Relaxed structures: Ti5P3

One point defect at a time was put into Ti5P3: P vacancy; Ti-on-P antisite; Ti vacancy (8-fold site). The perfect cell has 32 atoms. Its lattice was held, and the atoms relaxed.

Ti5P3 (P63/mcm), relaxed in r2SCAN:
{"group": "P6_3/mcm", "cell": {"a": 7.264, "c": 5.05}, "sites": [["P", "6g", 0, 0.3838, 0.75], ["Ti", "4d", "1/3", "2/3", 0], ["Ti", "6g", 0, 0.2577, 0.25]]}

Ti5P3 (P63/mcm), relaxed in PBEsol:
{"group": "P6_3/mcm", "cell": {"a": 7.204, "c": 4.999}, "sites": [["P", "6g", 0, 0.3856, 0.75], ["Ti", "4d", "1/3", "2/3", 0], ["Ti", "6g", 0, 0.2563, 0.25]]}

Ti5P3 (P63/mcm), relaxed in r2SCAN+D3(BJ)-ATM:
{"group": "P6_3/mcm", "cell": {"a": 7.236, "c": 5.025}, "sites": [["P", "6g", 0, 0.3842, 0.75], ["Ti", "4d", "1/3", "2/3", 0], ["Ti", "6g", 0, 0.2569, 0.25]]}

A neutral P vacancy in Ti5P3 (P63/mcm), 32-atom cell, relaxed in r2SCAN:
{"group": "Amm2", "cell": {"a": 10.099, "b": 12.582, "c": 7.264}, "sites": [["P", "2a", 0, 0, 0.6135], ["P", "4c", 0.2583, 0, 0.3909], ["P", "4d", 0, 0.1918, 0.1914], ["P", "4e", 0.5, 0.1898, 0.1898], ["P", "8f", 0.2514, 0.1905, 0.8065], ["Ti", "2a", 0, 0, 0.2574], ["Ti", "2b", 0.5, 0, 0.28], ["Ti", "4c", 0.2442, 0, 0.7428], ["Ti", "4d", 0, 0.1296, 0.87], ["Ti", "4e", 0.5, 0.1233, 0.8677], ["Ti", "8f", 0.1247, 0.1678, 0.4991], ["Ti", "8f", 0.2488, 0.1284, 0.1283], ["Ti", "8f", 0.3745, 0.1705, 0.4985]]}

A neutral P vacancy in Ti5P3 (P63/mcm), 32-atom cell, relaxed in PBEsol:
{"group": "Amm2", "cell": {"a": 9.999, "b": 12.478, "c": 7.204}, "sites": [["P", "2a", 0, 0, 0.612], ["P", "4c", 0.2573, 0, 0.3902], ["P", "4d", 0, 0.1929, 0.1924], ["P", "4e", 0.5, 0.192, 0.1909], ["P", "8f", 0.2521, 0.1917, 0.806], ["Ti", "2a", 0, 0, 0.2551], ["Ti", "2b", 0.5, 0, 0.2678], ["Ti", "4c", 0.2418, 0, 0.747], ["Ti", "4d", 0, 0.129, 0.871], ["Ti", "4e", 0.5, 0.1246, 0.8701], ["Ti", "8f", 0.125, 0.1673, 0.4994], ["Ti", "8f", 0.249, 0.1284, 0.1274], ["Ti", "8f", 0.375, 0.168, 0.499]]}

A neutral P vacancy in Ti5P3 (P63/mcm), 32-atom cell, relaxed in r2SCAN+D3(BJ)-ATM:
{"group": "Amm2", "cell": {"a": 10.051, "b": 12.534, "c": 7.236}, "sites": [["P", "2b", 0.5, 0, 0.6132], ["P", "4c", 0.2418, 0, 0.3909], ["P", "4d", 0, 0.1902, 0.19], ["P", "4e", 0.5, 0.192, 0.1916], ["P", "8f", 0.2486, 0.1908, 0.8064], ["Ti", "2a", 0, 0, 0.2777], ["Ti", "2b", 0.5, 0, 0.2562], ["Ti", "4c", 0.2555, 0, 0.744], ["Ti", "4d", 0, 0.1226, 0.8683], ["Ti", "4e", 0.5, 0.1293, 0.8705], ["Ti", "8f", 0.1253, 0.1699, 0.4987], ["Ti", "8f", 0.2513, 0.128, 0.1277], ["Ti", "8f", 0.3752, 0.1677, 0.4991]]}

A neutral Ti-on-P antisite in Ti5P3 (P63/mcm), 32-atom cell, relaxed in r2SCAN:
{"group": "Amm2", "cell": {"a": 10.099, "b": 12.582, "c": 7.264}, "sites": [["P", "2a", 0, 0, 0.6144], ["P", "4c", 0.273, 0, 0.397], ["P", "4d", 0, 0.1925, 0.1939], ["P", "4e", 0.5, 0.1915, 0.1911], ["P", "8f", 0.247, 0.1909, 0.8088], ["Ti", "2a", 0, 0, 0.2583], ["Ti", "2b", 0.5, 0, 0.2323], ["Ti", "2b", 0.5, 0, 0.591], ["Ti", "4c", 0.2462, 0, 0.7485], ["Ti", "4d", 0, 0.1287, 0.8745], ["Ti", "4e", 0.5, 0.1247, 0.8695], ["Ti", "8f", 0.124, 0.1661, 0.4998], ["Ti", "8f", 0.2436, 0.1268, 0.1319], ["Ti", "8f", 0.3725, 0.1739, 0.4982]]}

A neutral Ti-on-P antisite in Ti5P3 (P63/mcm), 32-atom cell, relaxed in PBEsol:
{"group": "Amm2", "cell": {"a": 9.999, "b": 12.478, "c": 7.204}, "sites": [["P", "2a", 0, 0, 0.6126], ["P", "4c", 0.271, 0, 0.3969], ["P", "4d", 0, 0.1933, 0.1938], ["P", "4e", 0.5, 0.1926, 0.1933], ["P", "8f", 0.2474, 0.1918, 0.8077], ["Ti", "2a", 0, 0, 0.2563], ["Ti", "2b", 0.5, 0, 0.2315], ["Ti", "2b", 0.5, 0, 0.591], ["Ti", "4c", 0.2444, 0, 0.7498], ["Ti", "4d", 0, 0.1284, 0.8741], ["Ti", "4e", 0.5, 0.1251, 0.8723], ["Ti", "8f", 0.1242, 0.1659, 0.4993], ["Ti", "8f", 0.2446, 0.1268, 0.1309], ["Ti", "8f", 0.3726, 0.1732, 0.4992]]}

A neutral Ti-on-P antisite in Ti5P3 (P63/mcm), 32-atom cell, relaxed in r2SCAN+D3(BJ)-ATM:
{"group": "Amm2", "cell": {"a": 10.051, "b": 12.534, "c": 7.236}, "sites": [["P", "2b", 0.5, 0, 0.6142], ["P", "4c", 0.2276, 0, 0.3969], ["P", "4d", 0, 0.1917, 0.1915], ["P", "4e", 0.5, 0.1927, 0.194], ["P", "8f", 0.2529, 0.1912, 0.8085], ["Ti", "2a", 0, 0, 0.2316], ["Ti", "2a", 0, 0, 0.5907], ["Ti", "2b", 0.5, 0, 0.2576], ["Ti", "4c", 0.254, 0, 0.7493], ["Ti", "4d", 0, 0.1244, 0.8702], ["Ti", "4e", 0.5, 0.1284, 0.8749], ["Ti", "8f", 0.1274, 0.1737, 0.4984], ["Ti", "8f", 0.2564, 0.1265, 0.1314], ["Ti", "8f", 0.376, 0.166, 0.4998]]}

A neutral Ti vacancy (8-fold site) in Ti5P3 (P63/mcm), 32-atom cell, relaxed in r2SCAN:
{"group": "P312", "cell": {"a": 7.264, "c": 10.099}, "sites": [["P", "6l", 0.0022, 0.3844, 0.3747], ["P", "6l", 0.384, 0.0003, 0.8753], ["Ti", "1d", "1/3", "2/3", 0.5], ["Ti", "1e", "2/3", "1/3", 0], ["Ti", "1f", "2/3", "1/3", 0.5], ["Ti", "2h", "1/3", "2/3", 0.2376], ["Ti", "2i", "2/3", "1/3", 0.2517], ["Ti", "6l", 0.0008, 0.258, 0.1255], ["Ti", "6l", 0.2601, 0.0013, 0.6249]]}

A neutral Ti vacancy (8-fold site) in Ti5P3 (P63/mcm), 32-atom cell, relaxed in PBEsol:
{"group": "P312", "cell": {"a": 7.204, "c": 9.999}, "sites": [["P", "6l", 0.0004, 0.3862, 0.8761], ["P", "6l", 0.0025, 0.3866, 0.3744], ["Ti", "1d", "1/3", "2/3", 0.5], ["Ti", "1e", "2/3", "1/3", 0], ["Ti", "1f", "2/3", "1/3", 0.5], ["Ti", "2h", "1/3", "2/3", 0.2372], ["Ti", "2i", "2/3", "1/3", 0.2513], ["Ti", "6l", 0.2557, 0.0001, 0.1256], ["Ti", "6l", 0.2585, 0.0014, 0.6249]]}

A neutral Ti vacancy (8-fold site) in Ti5P3 (P63/mcm), 32-atom cell, relaxed in r2SCAN+D3(BJ)-ATM:
{"group": "P312", "cell": {"a": 7.236, "c": 10.051}, "sites": [["P", "6l", 0.0001, 0.3844, 0.8757], ["P", "6l", 0.0022, 0.385, 0.3746], ["Ti", "1d", "1/3", "2/3", 0.5], ["Ti", "1e", "2/3", "1/3", 0], ["Ti", "1f", "2/3", "1/3", 0.5], ["Ti", "2h", "1/3", "2/3", 0.2373], ["Ti", "2i", "2/3", "1/3", 0.2516], ["Ti", "6l", 0.0006, 0.2571, 0.1255], ["Ti", "6l", 0.2592, 0.0013, 0.6249]]}
